Relaxed structures from a DFT study of one Ir atom on free-standing monolayer 1T-HfSe2 with two Se vacancies, one in each face and as close as they can be

They can include metastable forms and reference structures, such as a clean host or a free molecule. Learned potentials proposed many of the starting structures, and made any amorphous part.

A slab (Hf16IrSe30, net moment 3 μB), relaxed in r2SCAN+rVV10:
47
Lattice="15.019 0 0 -7.5095 13.0068 0 0 0 17" pbc="T T F"
Se 0.889 2.725 6.81
Se -0.953 5.949 6.838
Se 10.292 5.944 6.844
Se 2.841 5.973 6.824
Se -2.836 9.21 6.838
Se -4.707 12.418 6.809
Se -0.918 12.485 6.823
Se 4.694 2.712 6.897
Se 8.469 2.696 6.933
Se 12.254 2.66 6.949
Se 6.568 5.99 6.934
Se 0.955 9.225 6.873
Se 8.429 9.286 6.949
Se 4.697 9.316 6.998
Se 2.904 12.42 6.997
Hf 2.658 1.536 8.436
Hf 6.526 1.649 8.446
Hf 4.69 4.832 8.446
Hf 0.982 4.917 8.373
Hf 12.165 4.898 8.39
Hf -0.961 8.119 8.35
Hf 2.782 8.06 8.435
Hf 10.321 8.089 8.391
Hf -2.762 11.401 8.372
Hf 0.859 11.391 8.435
Hf 10.332 1.626 8.489
Hf 8.437 4.872 8.495
Hf 6.572 8.138 8.489
Hf -0.811 1.833 8.605
Hf -6.329 11.392 8.604
Hf 4.398 11.213 8.776
Ir 0.907 0.526 9.933
Se 4.654 0.515 9.968
Se 8.429 0.535 10.011
Se 12.321 0.515 9.962
Se 2.77 3.776 9.969
Se 6.554 3.786 10.036
Se 10.343 3.806 10.018
Se 0.901 7.034 9.962
Se 4.676 7.035 10.012
Se -2.809 7.052 9.963
Se 8.466 7.058 10.019
Se -0.97 10.274 9.962
Se 6.604 10.417 9.961
Se -0.91 3.896 10.064
Se -4.593 10.275 10.064
Se 2.627 10.19 10.191

A slab (Hf16IrSe30, net moment 3 μB), relaxed in r2SCAN+rVV10:
47
Lattice="15.019 0 0 -7.5095 13.0068 0 0 0 17" pbc="T T F"
Se -4.219 12.508 6.425
Se 4.841 2.839 6.796
Se -2.744 9.12 6.811
Se 8.355 9.058 6.774
Se -0.714 12.537 6.853
Se 8.536 2.811 7.009
Se 10.346 5.917 7.012
Se 0.987 9.259 6.994
Se -0.912 5.867 7.124
Se 2.716 5.994 7.104
Se 6.542 6.033 7.067
Se 4.721 9.394 7.134
Se 2.971 12.557 7.189
Se 12.237 2.688 7.274
Se 0.55 0.98 7.688
Hf -6.153 11.353 7.723
Hf 3.186 1.546 8.179
Hf -2.619 11.376 8.245
Hf -4.697 8.132 8.44
Hf 6.698 1.684 8.485
Hf -0.975 8.223 8.495
Hf 4.708 4.931 8.567
Hf 2.817 8.234 8.577
Hf 0.987 11.439 8.559
Hf 8.428 4.92 8.65
Hf 12.106 4.98 8.733
Hf 6.531 8.199 8.672
Hf 10.182 1.698 8.77
Hf 0.898 5.203 8.828
Hf 4.651 11.389 8.897
Hf 13.605 1.774 9.18
Ir 7.102 12.245 9.29
Se -4.783 10.547 9.707
Se 2.683 3.523 9.812
Se 4.68 0.504 9.903
Se -0.995 10.364 10.037
Se 6.511 3.797 10.131
Se -2.857 7.233 10.131
Se 8.502 7.18 10.111
Se 8.307 0.539 10.216
Se 4.676 7.044 10.165
Se 10.247 3.923 10.297
Se 0.915 7.234 10.268
Se 2.7 10.274 10.272
Se -0.916 3.957 10.39
Se 6.46 10.236 10.487
Se 11.871 0.543 10.575

A slab (Hf16IrSe30, net moment 3 μB), relaxed in r2SCAN+rVV10:
47
Lattice="15.019 0 0 -7.5095 13.0068 0 0 0 17" pbc="T T F"
Se 4.78 2.762 6.784
Se -0.969 5.947 6.847
Se -2.846 9.198 6.847
Se 0.89 2.65 6.864
Se 8.442 2.708 6.932
Se 12.077 2.705 6.864
Se 10.292 5.944 6.864
Se 2.835 6.001 6.871
Se 6.564 5.961 6.931
Se 8.379 9.109 6.864
Se 0.96 9.228 6.896
Se -4.773 12.457 6.865
Se -0.898 12.465 6.871
Se 4.727 9.325 7.015
Se 2.927 12.442 7.015
Hf 3.001 1.736 8.189
Hf -1.038 1.851 8.4
Hf 0.935 4.917 8.388
Hf 12.147 4.933 8.444
Hf -0.931 8.137 8.377
Hf 10.342 8.055 8.444
Hf -6.428 11.187 8.4
Hf -2.787 11.361 8.388
Hf 6.638 1.612 8.472
Hf 10.344 1.628 8.548
Hf 4.713 4.947 8.47
Hf 8.416 4.861 8.5
Hf 2.816 8.138 8.474
Hf 6.578 8.148 8.548
Hf 0.943 11.383 8.473
Hf 4.656 11.362 8.725
Ir 6.808 12.604 9.489
Se 4.59 0.562 9.908
Se 2.78 3.697 9.908
Se -0.918 3.837 10.022
Se 6.548 3.783 10.034
Se 10.329 3.843 10.042
Se 0.916 7.035 9.981
Se 8.49 7.027 10.042
Se -2.792 7.062 9.997
Se -4.648 10.297 10.022
Se -0.962 10.287 9.981
Se 8.384 0.52 10.063
Se 4.64 7.004 10.063
Se 2.76 10.268 10.146
Se 12.076 0.695 10.216
Se 6.637 10.114 10.216
